Relaxed structures: P63/mmc WSe2(0001) on P-3m1 Hf2N2S(0001)

9 cells of WSe2(0001) on 7 of Hf2N2S(0001), with [2-1-10] along [5-4-10]; the film is strained by −4.5% and −4.5% in the plane and +3.1% along its normal. The learned potential PET-MAD placed the film on the substrate, for up to three pairs of terminations. DFT then relaxed up to 6 Å on each side of the interface, with the rest of the substrate held and the rest of the film rigid, and the same atoms of each slab alone.

The interface (56 Hf, 56 N, 28 S, 72 Se and 36 W atoms), relaxed in r2SCAN+rVV10:
248
Lattice="-1.7854 9.2773 0 -7.1416 -6.1848 0 0 0 64" pbc="T T F"
N -7.142 -4.122 6.532
N -5.357 -1.029 6.532
N -1.786 -1.029 6.532
N -7.142 2.063 6.532
N -3.572 2.063 6.532
N -5.357 5.155 6.532
N -1.786 5.155 6.532
Hf -7.142 -2.061 7.065
Hf -3.572 -2.061 7.065
Hf -5.357 1.032 7.065
Hf -1.786 1.032 7.065
Hf -7.142 4.124 7.065
Hf -3.572 4.124 7.065
Hf -1.786 7.217 7.065
S -7.14 -6.182 8.96
S -5.355 -3.09 8.96
S -7.14 0.003 8.96
S -3.57 0.003 8.96
S -5.355 3.095 8.96
S -1.784 3.095 8.96
S -3.57 6.188 8.96
Hf -7.143 -4.123 10.845
Hf -5.357 -1.031 10.845
Hf -1.787 -1.031 10.845
Hf -7.143 2.062 10.845
Hf -3.572 2.062 10.845
Hf -5.357 5.154 10.845
Hf -1.787 5.154 10.845
N -7.142 -2.062 11.294
N -3.571 -2.062 11.294
N -5.356 1.031 11.294
N -1.785 1.031 11.294
N -7.142 4.123 11.294
N -3.571 4.123 11.294
N -1.785 7.216 11.294
N -7.142 -4.123 13.014
N -5.356 -1.031 13.014
N -1.785 -1.031 13.014
N -7.142 2.062 13.014
N -3.571 2.062 13.014
N -5.356 5.154 13.014
N -1.785 5.154 13.014
Hf -7.142 -2.062 13.459
Hf -3.571 -2.062 13.459
Hf -5.356 1.031 13.459
Hf -1.785 1.031 13.459
Hf -7.142 4.123 13.459
Hf -3.571 4.123 13.459
Hf -1.785 7.216 13.459
S -5.356 -3.092 15.351
S -7.142 0 15.351
S -3.571 0 15.351
S 0 0 15.351
S -5.356 3.092 15.351
S -1.785 3.092 15.351
S -3.571 6.185 15.351
Hf -7.142 -4.123 17.243
Hf -5.356 -1.031 17.243
Hf -1.785 -1.031 17.243
Hf -7.142 2.062 17.243
Hf -3.571 2.062 17.243
Hf -5.356 5.154 17.243
Hf -1.785 5.154 17.243
N -7.142 -2.062 17.688
N -3.571 -2.062 17.688
N -5.356 1.031 17.688
N -1.785 1.031 17.688
N -7.142 4.123 17.688
N -3.571 4.123 17.688
N -1.785 7.216 17.688
N -7.142 -4.123 19.408
N -5.356 -1.031 19.408
N -1.785 -1.031 19.408
N -7.142 2.062 19.408
N -3.571 2.062 19.408
N -5.356 5.154 19.408
N -1.785 5.154 19.408
Hf -7.142 -2.062 19.853
Hf -3.571 -2.062 19.853
Hf -5.356 1.031 19.853
Hf -1.785 1.031 19.853
Hf -7.142 4.123 19.853
Hf -3.571 4.123 19.853
Hf -1.785 7.216 19.853
S -5.356 -3.092 21.745
S -7.142 0 21.745
S -3.571 0 21.745
S 0 0 21.745
S -5.356 3.092 21.745
S -1.785 3.092 21.745
S -3.571 6.185 21.745
Hf -7.142 -4.123 23.637
Hf -5.356 -1.031 23.637
Hf -1.785 -1.031 23.637
Hf -7.142 2.062 23.637
Hf -3.571 2.062 23.637
Hf -5.356 5.154 23.637
Hf -1.785 5.154 23.637
N -7.142 -2.062 24.082
N -3.571 -2.062 24.082
N -5.356 1.031 24.082
N -1.785 1.031 24.082
N -7.142 4.123 24.082
N -3.571 4.123 24.082
N -1.785 7.216 24.082
N -7.141 -4.124 25.799
N -5.356 -1.031 25.8
N -1.785 -1.031 25.8
N -7.142 2.061 25.8
N -3.571 2.061 25.799
N -5.356 5.154 25.799
N -1.785 5.154 25.799
Hf -7.142 -2.062 26.242
Hf -3.57 -2.063 26.242
Hf -5.356 1.031 26.242
Hf -1.785 1.03 26.243
Hf -7.141 4.122 26.243
Hf -3.57 4.123 26.242
Hf -1.785 7.215 26.243
S -5.356 -3.097 28.134
S -7.145 -0.001 28.135
S -3.57 0.001 28.133
S -5.359 3.093 28.136
S -1.786 3.089 28.135
S -3.568 6.186 28.135
S -1.785 9.276 28.144
Hf -7.138 -4.125 30.028
Hf -5.358 -1.032 29.994
Hf -1.785 -1.028 30.023
Hf -7.146 2.058 30.036
Hf -3.568 2.063 30.003
Hf -5.355 5.147 30.007
Hf -1.79 5.154 30.005
N -7.142 -2.065 30.524
N -3.568 -2.061 30.52
N -5.36 1.026 30.524
N -1.787 1.043 30.534
N -7.131 4.118 30.54
N -3.569 4.12 30.532
N -1.796 7.209 30.538
Se -6.463 -4.335 33.668
Se -4.081 -2.287 33.696
Se -7.039 -1.241 33.69
Se -1.693 -0.241 33.671
Se -4.651 0.802 33.691
Se -7.626 1.842 33.664
Se -2.284 2.869 33.673
Se -5.26 3.904 33.672
Se -2.88 5.956 33.673
W -5.863 -2.626 35.409
W -3.471 -0.574 35.411
W -6.442 0.472 35.405
W -1.098 1.489 35.392
W -4.067 2.528 35.4
W -7.048 3.563 35.387
W -1.688 4.588 35.4
W -4.666 5.617 35.402
W -2.277 7.676 35.389
Se -6.457 -4.351 37.118
Se -4.072 -2.29 37.132
Se -7.047 -1.247 37.128
Se -1.68 -0.23 37.119
Se -4.658 0.81 37.129
Se -7.638 1.846 37.115
Se -2.281 2.867 37.119
Se -5.264 3.899 37.119
Se -2.877 5.963 37.119
Se -5.86 -2.626 40.419
Se -3.48 -0.564 40.419
Se -6.455 0.467 40.419
Se -1.099 1.498 40.419
Se -4.075 2.528 40.419
Se -7.051 3.559 40.419
Se -1.694 4.59 40.419
Se -4.67 5.621 40.419
Se -2.29 7.683 40.419
W -6.455 -4.344 42.143
W -4.074 -2.282 42.143
W -7.05 -1.251 42.143
W -1.694 -0.221 42.143
W -4.669 0.81 42.143
W -7.645 1.841 42.143
W -2.289 2.872 42.143
W -5.264 3.903 42.143
W -2.884 5.964 42.143
Se -5.86 -2.625 43.867
Se -3.479 -0.563 43.867
Se -6.455 0.467 43.867
Se -1.098 1.498 43.867
Se -4.074 2.529 43.867
Se -7.05 3.56 43.867
Se -1.694 4.591 43.867
Se -4.669 5.621 43.867
Se -2.289 7.683 43.867
Se -6.46 -4.345 47.168
Se -4.08 -2.283 47.168
Se -7.055 -1.253 47.168
Se -1.699 -0.222 47.168
Se -4.675 0.809 47.168
Se -7.651 1.84 47.168
Se -2.294 2.871 47.168
Se -5.27 3.901 47.168
Se -2.89 5.963 47.168
W -5.867 -2.627 48.892
W -3.486 -0.565 48.892
W -6.462 0.465 48.892
W -1.105 1.496 48.892
W -4.081 2.527 48.892
W -7.057 3.558 48.892
W -1.701 4.589 48.892
W -4.676 5.619 48.892
W -2.296 7.681 48.892
Se -6.46 -4.345 50.616
Se -4.079 -2.284 50.616
Se -7.055 -1.253 50.616
Se -1.699 -0.222 50.616
Se -4.674 0.809 50.616
Se -7.65 1.84 50.616
Se -2.294 2.871 50.616
Se -5.27 3.901 50.616
Se -2.889 5.963 50.616
Se -5.856 -2.628 53.976
Se -3.476 -0.566 53.976
Se -6.451 0.464 53.976
Se -1.095 1.495 53.976
Se -4.071 2.526 53.976
Se -7.046 3.557 53.976
Se -1.69 4.588 53.976
Se -4.666 5.619 53.976
Se -2.285 7.68 53.976
W -6.45 -4.345 55.698
W -4.069 -2.284 55.698
W -7.045 -1.253 55.698
W -1.689 -0.222 55.698
W -4.664 0.809 55.698
W -7.64 1.84 55.698
W -2.284 2.87 55.698
W -5.26 3.901 55.698
W -2.879 5.963 55.698
Se -5.852 -2.627 57.427
Se -3.471 -0.566 57.427
Se -6.447 0.465 57.427
Se -1.091 1.496 57.427
Se -4.066 2.527 57.427
Se -7.042 3.558 57.427
Se -1.686 4.588 57.427
Se -4.661 5.619 57.427
Se -2.281 7.681 57.427

The strained slab of P63/mmc WSe2(0001) alone (72 Se and 36 W atoms), relaxed in r2SCAN+rVV10:
108
Lattice="-1.7854 9.2773 0 -7.1416 -6.1848 0 0 0 38.4" pbc="T T F"
Se -6.446 -4.344 7.312
Se -4.065 -2.282 7.312
Se -7.04 -1.252 7.312
Se -1.684 -0.221 7.312
Se -4.66 0.81 7.312
Se -7.636 1.841 7.312
Se -2.28 2.872 7.312
Se -5.255 3.902 7.312
Se -2.875 5.964 7.312
W -5.85 -2.625 9.032
W -3.469 -0.564 9.032
W -6.445 0.467 9.032
W -1.089 1.498 9.032
W -4.064 2.528 9.032
W -7.04 3.559 9.032
W -1.684 4.59 9.032
W -4.659 5.621 9.032
W -2.279 7.683 9.032
Se -6.445 -4.344 10.756
Se -4.064 -2.282 10.755
Se -7.04 -1.252 10.755
Se -1.684 -0.221 10.756
Se -4.66 0.81 10.756
Se -7.635 1.841 10.755
Se -2.279 2.872 10.756
Se -5.255 3.903 10.755
Se -2.875 5.964 10.756
Se -5.855 -2.626 14.105
Se -3.474 -0.564 14.105
Se -6.45 0.467 14.105
Se -1.094 1.497 14.105
Se -4.07 2.528 14.105
Se -7.045 3.559 14.105
Se -1.689 4.59 14.105
Se -4.665 5.621 14.105
Se -2.284 7.682 14.105
W -6.449 -4.344 15.829
W -4.069 -2.282 15.829
W -7.044 -1.252 15.829
W -1.688 -0.221 15.829
W -4.664 0.81 15.829
W -7.639 1.841 15.829
W -2.283 2.872 15.829
W -5.259 3.902 15.829
W -2.878 5.964 15.829
Se -5.854 -2.625 17.553
Se -3.474 -0.564 17.553
Se -6.449 0.467 17.553
Se -1.093 1.498 17.553
Se -4.069 2.529 17.553
Se -7.044 3.56 17.553
Se -1.688 4.59 17.553
Se -4.664 5.621 17.553
Se -2.283 7.683 17.553
Se -6.455 -4.345 20.855
Se -4.074 -2.284 20.855
Se -7.05 -1.253 20.855
Se -1.694 -0.222 20.855
Se -4.67 0.809 20.855
Se -7.645 1.84 20.855
Se -2.289 2.87 20.855
Se -5.265 3.901 20.855
Se -2.884 5.963 20.855
W -5.861 -2.627 22.578
W -3.481 -0.566 22.578
W -6.456 0.465 22.578
W -1.1 1.496 22.578
W -4.076 2.527 22.578
W -7.051 3.558 22.578
W -1.695 4.588 22.578
W -4.671 5.619 22.578
W -2.29 7.681 22.578
Se -6.454 -4.345 24.302
Se -4.074 -2.284 24.302
Se -7.05 -1.253 24.302
Se -1.693 -0.222 24.302
Se -4.669 0.809 24.302
Se -7.645 1.839 24.302
Se -2.289 2.87 24.302
Se -5.264 3.901 24.302
Se -2.884 5.963 24.302
Se -5.851 -2.628 27.662
Se -3.47 -0.567 27.662
Se -6.446 0.464 27.662
Se -1.09 1.495 27.662
Se -4.065 2.526 27.662
Se -7.041 3.557 27.662
Se -1.685 4.588 27.662
Se -4.66 5.618 27.662
Se -2.28 7.68 27.662
W -6.444 -4.345 29.384
W -4.064 -2.284 29.384
W -7.04 -1.253 29.384
W -1.683 -0.222 29.384
W -4.659 0.809 29.384
W -7.635 1.839 29.384
W -2.278 2.87 29.384
W -5.254 3.901 29.384
W -2.874 5.963 29.384
Se -5.846 -2.627 31.113
Se -3.466 -0.566 31.113
Se -6.441 0.465 31.113
Se -1.085 1.496 31.113
Se -4.061 2.527 31.113
Se -7.037 3.558 31.113
Se -1.68 4.588 31.113
Se -4.656 5.619 31.113
Se -2.276 7.681 31.113
